Relaxed structures from a DFT study of cyclo[CH2CH2CH2CH2CH2] adsorbed on Si-terminated Mo3Si(110)

They can include metastable forms and reference structures, such as a clean host or a free molecule. Learned potentials proposed many of the starting structures, and made any amorphous part.

A slab (C5H10Mo48Si24), relaxed in rev-vdW-DF2 with the first 32 atoms held:
87
Lattice="11.9807 0 0 -3.9936 11.2955 0 0 0 25" pbc="T T F"
Si 5.99 0 6
Si 9.984 1.412 6
Si 1.997 2.824 6
Si 5.99 4.236 6
Si -1.997 5.648 6
Si 1.997 7.06 6
Si 5.99 8.472 6
Si -1.997 9.884 6
Mo 0.499 0.706 6.865
Mo 3.494 0.706 6.865
Mo -0.499 3.53 6.865
Mo 8.486 3.53 6.865
Mo 4.493 6.354 6.865
Mo 7.488 6.354 6.865
Mo 0.499 9.178 6.865
Mo 3.494 9.178 6.865
Mo 7.987 0.706 7.729
Mo 5.99 2.118 7.729
Mo 3.994 3.53 7.729
Mo 1.997 4.942 7.729
Mo 0 6.354 7.729
Mo -1.997 7.766 7.729
Mo 7.987 9.178 7.729
Mo 5.99 10.589 7.729
Mo 1.498 2.118 8.594
Mo 10.483 2.118 8.594
Mo 6.489 4.942 8.594
Mo 9.485 4.942 8.594
Mo 2.496 7.766 8.594
Mo 5.491 7.766 8.594
Mo -1.498 10.589 8.594
Mo 1.498 10.589 8.594
Si 0.009 0.013 9.438
Si 3.984 1.399 9.436
Si 7.997 2.838 9.438
Si -0.011 4.222 9.438
Si 4.002 5.661 9.438
Si 7.978 7.044 9.438
Si 0.007 8.482 9.442
Si 3.984 9.871 9.436
Mo 9.424 0.621 10.318
Mo 6.549 0.79 10.317
Mo 5.432 3.444 10.318
Mo 2.556 3.614 10.317
Mo 1.434 6.271 10.313
Mo -1.437 6.44 10.323
Mo -2.552 9.09 10.314
Mo 6.549 9.262 10.318
Mo 1.997 0.707 11.16
Mo -0.001 2.116 11.162
Mo 9.983 3.53 11.164
Mo 7.988 4.941 11.164
Mo 5.989 6.352 11.162
Mo 3.994 7.766 11.159
Mo 1.996 9.178 11.159
Mo 0 10.588 11.161
Mo 4.447 2.052 12.104
Mo 7.534 2.183 12.104
Mo 0.452 4.872 12.098
Mo 3.543 5 12.106
Mo 8.437 7.698 12.099
Mo -0.445 7.839 12.136
Mo 4.445 10.524 12.105
Mo 7.527 10.655 12.107
Si 6.034 0.062 12.685
Si 9.937 1.348 12.69
Si 2.041 2.885 12.688
Si 5.946 4.17 12.689
Si -1.948 5.717 12.693
Si 1.962 6.984 12.67
Si 6.033 8.534 12.688
Si -2.055 9.825 12.675
H -0.026 8.318 14.419
H 2.558 8.884 14.916
H -0.26 10.578 14.973
C -0.095 8.46 15.532
H 1.4 6.845 15.723
H -1.047 8.004 15.837
C 0.012 9.967 15.849
H 1.938 11.07 15.767
C 2.223 8.89 15.97
C 1.143 7.82 16.167
C 1.486 10.206 16.279
H 3.113 8.736 16.597
H -0.685 10.246 16.654
H 0.964 7.656 17.244
H 1.536 10.415 17.36

A slab (C5H10Mo48Si24), relaxed in rev-vdW-DF2 with the first 32 atoms held:
87
Lattice="11.9807 0 0 -3.9936 11.2955 0 0 0 25" pbc="T T F"
Si 5.99 0 6
Si 9.984 1.412 6
Si 1.997 2.824 6
Si 5.99 4.236 6
Si -1.997 5.648 6
Si 1.997 7.06 6
Si 5.99 8.472 6
Si -1.997 9.884 6
Mo 0.499 0.706 6.865
Mo 3.494 0.706 6.865
Mo -0.499 3.53 6.865
Mo 8.486 3.53 6.865
Mo 4.493 6.354 6.865
Mo 7.488 6.354 6.865
Mo 0.499 9.178 6.865
Mo 3.494 9.178 6.865
Mo 7.987 0.706 7.729
Mo 5.99 2.118 7.729
Mo 3.994 3.53 7.729
Mo 1.997 4.942 7.729
Mo 0 6.354 7.729
Mo -1.997 7.766 7.729
Mo 7.987 9.178 7.729
Mo 5.99 10.589 7.729
Mo 1.498 2.118 8.594
Mo 10.483 2.118 8.594
Mo 6.489 4.942 8.594
Mo 9.485 4.942 8.594
Mo 2.496 7.766 8.594
Mo 5.491 7.766 8.594
Mo -1.498 10.589 8.594
Mo 1.498 10.589 8.594
Si 0.009 0.012 9.438
Si 3.984 1.399 9.436
Si 7.997 2.838 9.438
Si -0.011 4.222 9.438
Si 4.002 5.66 9.438
Si 7.978 7.044 9.438
Si 0.007 8.481 9.442
Si 3.984 9.87 9.436
Mo 9.424 0.621 10.318
Mo 6.549 0.79 10.317
Mo 5.431 3.444 10.318
Mo 2.556 3.614 10.318
Mo 1.434 6.271 10.314
Mo -1.437 6.439 10.323
Mo -2.552 9.09 10.313
Mo 6.549 9.262 10.318
Mo 1.997 0.707 11.16
Mo -0.001 2.116 11.162
Mo 9.983 3.53 11.164
Mo 7.987 4.941 11.163
Mo 5.989 6.351 11.162
Mo 3.994 7.766 11.16
Mo 1.996 9.177 11.162
Mo 0.001 10.588 11.159
Mo 4.447 2.051 12.105
Mo 7.534 2.183 12.104
Mo 0.452 4.872 12.098
Mo 3.543 5 12.107
Mo 8.437 7.697 12.098
Mo -0.448 7.84 12.137
Mo 4.446 10.524 12.104
Mo 7.527 10.655 12.106
Si 6.035 0.062 12.686
Si 9.937 1.348 12.689
Si 2.041 2.884 12.688
Si 5.946 4.17 12.69
Si -1.948 5.716 12.693
Si 1.961 6.984 12.674
Si 6.033 8.534 12.688
Si -2.056 9.825 12.67
H -0.14 8.357 14.406
H -0.427 10.954 14.923
H 2.102 8.698 15.059
C -0.009 8.293 15.522
H -2.001 9.223 15.722
H 1.856 10.988 15.683
H -0.171 7.239 15.788
C 1.389 8.828 15.889
C -0.301 10.626 15.971
C -0.993 9.271 16.164
C 1.185 10.326 16.253
H 3.285 0.126 16.611
H 1.797 8.269 16.744
H -1.092 9.043 17.24
H 1.408 10.492 17.318

A slab (C5H10Mo48Si24), relaxed in rev-vdW-DF2 with the first 32 atoms held:
87
Lattice="11.9807 0 0 -3.9936 11.2955 0 0 0 25" pbc="T T F"
Si 5.99 0 6
Si 9.984 1.412 6
Si 1.997 2.824 6
Si 5.99 4.236 6
Si -1.997 5.648 6
Si 1.997 7.06 6
Si 5.99 8.472 6
Si -1.997 9.884 6
Mo 0.499 0.706 6.865
Mo 3.494 0.706 6.865
Mo -0.499 3.53 6.865
Mo 8.486 3.53 6.865
Mo 4.493 6.354 6.865
Mo 7.488 6.354 6.865
Mo 0.499 9.178 6.865
Mo 3.494 9.178 6.865
Mo 7.987 0.706 7.729
Mo 5.99 2.118 7.729
Mo 3.994 3.53 7.729
Mo 1.997 4.942 7.729
Mo 0 6.354 7.729
Mo -1.997 7.766 7.729
Mo 7.987 9.178 7.729
Mo 5.99 10.589 7.729
Mo 1.498 2.118 8.594
Mo 10.483 2.118 8.594
Mo 6.489 4.942 8.594
Mo 9.485 4.942 8.594
Mo 2.496 7.766 8.594
Mo 5.491 7.766 8.594
Mo -1.498 10.589 8.594
Mo 1.498 10.589 8.594
Si 0.009 0.013 9.436
Si 3.987 1.402 9.442
Si 7.997 2.839 9.438
Si -0.009 4.223 9.438
Si 4.005 5.662 9.438
Si 7.977 7.046 9.438
Si 0.009 8.485 9.436
Si 3.984 9.871 9.438
Mo 9.425 0.621 10.318
Mo 6.546 0.793 10.313
Mo 5.431 3.444 10.323
Mo 2.56 3.612 10.313
Mo 1.438 6.269 10.318
Mo -1.438 6.439 10.318
Mo -2.555 9.093 10.317
Mo 6.551 9.262 10.318
Mo 1.998 0.706 11.159
Mo 0 2.117 11.16
Mo 9.985 3.532 11.162
Mo 7.987 4.943 11.164
Mo 5.991 6.354 11.163
Mo 3.995 7.768 11.162
Mo 1.997 9.177 11.16
Mo 0 10.591 11.162
Mo 4.44 2.045 12.136
Mo 7.538 2.186 12.098
Mo 0.451 4.883 12.106
Mo 3.542 5.011 12.098
Mo 8.44 7.701 12.104
Mo -0.453 7.831 12.104
Mo 4.454 10.524 12.107
Mo 7.536 10.654 12.105
Si 6.049 0.059 12.673
Si 9.942 1.35 12.688
Si 2.032 2.898 12.671
Si 5.942 4.167 12.693
Si -1.952 5.713 12.689
Si 1.953 6.998 12.688
Si 6.037 8.535 12.69
Si -2.04 9.821 12.685
H 4.048 1.571 14.408
H 1.521 0.872 14.919
H 0.499 10.642 15.02
C 4.145 1.459 15.523
H 2.553 2.976 15.718
H -1.693 10.028 15.73
H 5.068 1.985 15.802
C 0.153 11.252 15.872
C 1.864 0.882 15.97
C 2.874 2.02 16.162
C -1.31 10.908 16.269
H 0.971 0.977 16.604
H 0.846 11.05 16.703
H 3.048 2.198 17.238
H -1.364 10.671 17.343

A slab (C5H10Mo48Si24), relaxed in rev-vdW-DF2 with the first 32 atoms held:
87
Lattice="11.9807 0 0 -3.9936 11.2955 0 0 0 25" pbc="T T F"
Si 5.99 0 6
Si 9.984 1.412 6
Si 1.997 2.824 6
Si 5.99 4.236 6
Si -1.997 5.648 6
Si 1.997 7.06 6
Si 5.99 8.472 6
Si -1.997 9.884 6
Mo 0.499 0.706 6.865
Mo 3.494 0.706 6.865
Mo -0.499 3.53 6.865
Mo 8.486 3.53 6.865
Mo 4.493 6.354 6.865
Mo 7.488 6.354 6.865
Mo 0.499 9.178 6.865
Mo 3.494 9.178 6.865
Mo 7.987 0.706 7.729
Mo 5.99 2.118 7.729
Mo 3.994 3.53 7.729
Mo 1.997 4.942 7.729
Mo 0 6.354 7.729
Mo -1.997 7.766 7.729
Mo 7.987 9.178 7.729
Mo 5.99 10.589 7.729
Mo 1.498 2.118 8.594
Mo 10.483 2.118 8.594
Mo 6.489 4.942 8.594
Mo 9.485 4.942 8.594
Mo 2.496 7.766 8.594
Mo 5.491 7.766 8.594
Mo -1.498 10.589 8.594
Mo 1.498 10.589 8.594
Si 0.011 0.014 9.438
Si 3.984 1.398 9.438
Si 7.996 2.837 9.436
Si -0.009 4.223 9.438
Si 4.003 5.661 9.436
Si 7.981 7.05 9.442
Si 0.01 8.487 9.438
Si 3.985 9.87 9.438
Mo 9.425 0.621 10.318
Mo 6.55 0.791 10.318
Mo 5.432 3.445 10.317
Mo 2.557 3.615 10.318
Mo 1.439 6.269 10.318
Mo -1.441 6.441 10.313
Mo -2.556 9.092 10.323
Mo 6.553 9.26 10.314
Mo 1.998 0.706 11.164
Mo 0.002 2.12 11.162
Mo 9.984 3.529 11.16
Mo 7.988 4.943 11.162
Mo 5.992 6.354 11.159
Mo 3.993 7.765 11.16
Mo 1.998 9.179 11.162
Mo 0 10.59 11.164
Mo 4.447 2.052 12.104
Mo 7.534 2.183 12.104
Mo 0.46 4.876 12.107
Mo 3.542 5.006 12.105
Mo 8.434 7.693 12.136
Mo -0.449 7.833 12.098
Mo 4.445 10.53 12.106
Mo 7.536 10.659 12.098
Si 6.035 0.065 12.689
Si 9.94 1.351 12.688
Si 2.044 2.887 12.69
Si 5.948 4.173 12.685
Si -1.938 5.707 12.673
Si 1.955 6.997 12.688
Si 6.026 8.545 12.673
Si -2.045 9.815 12.693
H 8.044 7.201 14.418
H 5.533 6.405 14.919
H 8.515 4.982 15.008
C 8.131 7.082 15.533
H 6.489 8.548 15.713
H 6.364 4.293 15.773
H 9.035 7.633 15.827
C 8.173 5.576 15.871
C 5.867 6.434 15.972
C 6.838 7.605 16.163
C 6.725 5.196 16.289
H 4.965 6.505 16.598
H 8.885 5.382 16.687
H 7 7.792 17.239
H 6.688 4.983 17.369
